Monoclinic Ti4Zn2AlGa5 from first principles

This crystal was modelled from Ti2ZnAl3 (Cmmm; itself a constructed crystal) by replacing 83.3% of the Al by Ga in an ordered pattern.

We optimised the atoms and lattice with plane-wave r2SCAN in our DFT code, keeping the symmetry. For comparison we relaxed it with the hybrid HSE06 (our DFT code), PBEsol (our DFT code) and the machine-learned potential PET-OMAD-S.

Computing times, on virtual CPUs of a shared AMD EPYC server
Method | k-points | One run
r2SCAN (our DFT code) | 6×6×5 | 2.5 min on 1 CPU
r2SCAN (GPAW) | 6×6×5 | not given
PBEsol (our DFT code) | 6×6×5 | 72 s on 1 CPU
r2SCAN+D3(BJ)-ATM (our DFT code) | 6×6×5 | 4 min on 4 CPUs
HSE06 (our DFT code) | 6×6×5 | 2.8 min on 6 CPUs
HSE12s (our DFT code) | 6×6×5 | 4.5 min on 6 CPUs
PET-OMAD-S | n/a | under 1 s on 1 CPU
One run is the wall time to compute the 12-atom cell from scratch, at fixed geometry with those k-points, plus any analysis of its bands, orbitals and charges, which differs between methods.

HSE06 tends to make a metal's bands too wide and its moments too large, so a GGA is often nearer to measurement. The density of states is a broadened average over interpolated bands, and can be 20% or more from the value at the Fermi level itself.

Property | Method and value
Formation energy (eV/atom) | r2SCAN gives −0.470, HSE06 gives −0.469, PBEsol gives −0.469, PET-OMAD-S gives −0.460
Volume per atom (Å³) | r2SCAN gives 15.23, HSE06 gives 15.33, PBEsol gives 14.96, PET-OMAD-S gives 14.96
Bulk modulus (GPa) | PET-OMAD-S gives 107
Density of states within 0.4 eV of E_F (states/eV per atom) | r2SCAN gives 0.41, HSE06 gives 0.31, PBEsol gives 0.45

It has no band gap in r2SCAN, and the states at the Fermi level are mainly Ti d. It has none in HSE06 or HSE12s either.

At 0 K, PET-OMAD-S finds no imaginary vibration in a supercell of 48 atoms.

The crystal is monoclinic (Cm). Its primitive cell in extended XYZ format, in Å:
12
Lattice="3.8005 0.0015 3.9815 -3.8005 -0.0015 3.9815 1.8978 -6.0363 0" pbc="T T T"
Ga 1.898 -6.029 0.011
Ga 1.898 -6.029 3.971
Ga 1.899 -3.938 5.972
Ga -0.016 -2.099 5.972
Ga 0.014 -2.103 1.991
Al 1.899 -3.969 1.991
Ti -1.901 -1.905 3.976
Ti 1.9 -1.904 3.987
Ti -0.002 -4.127 3.981
Ti 3.799 -4.126 3.981
Zn 0.003 -6.029 5.972
Zn 3.793 -6.032 5.972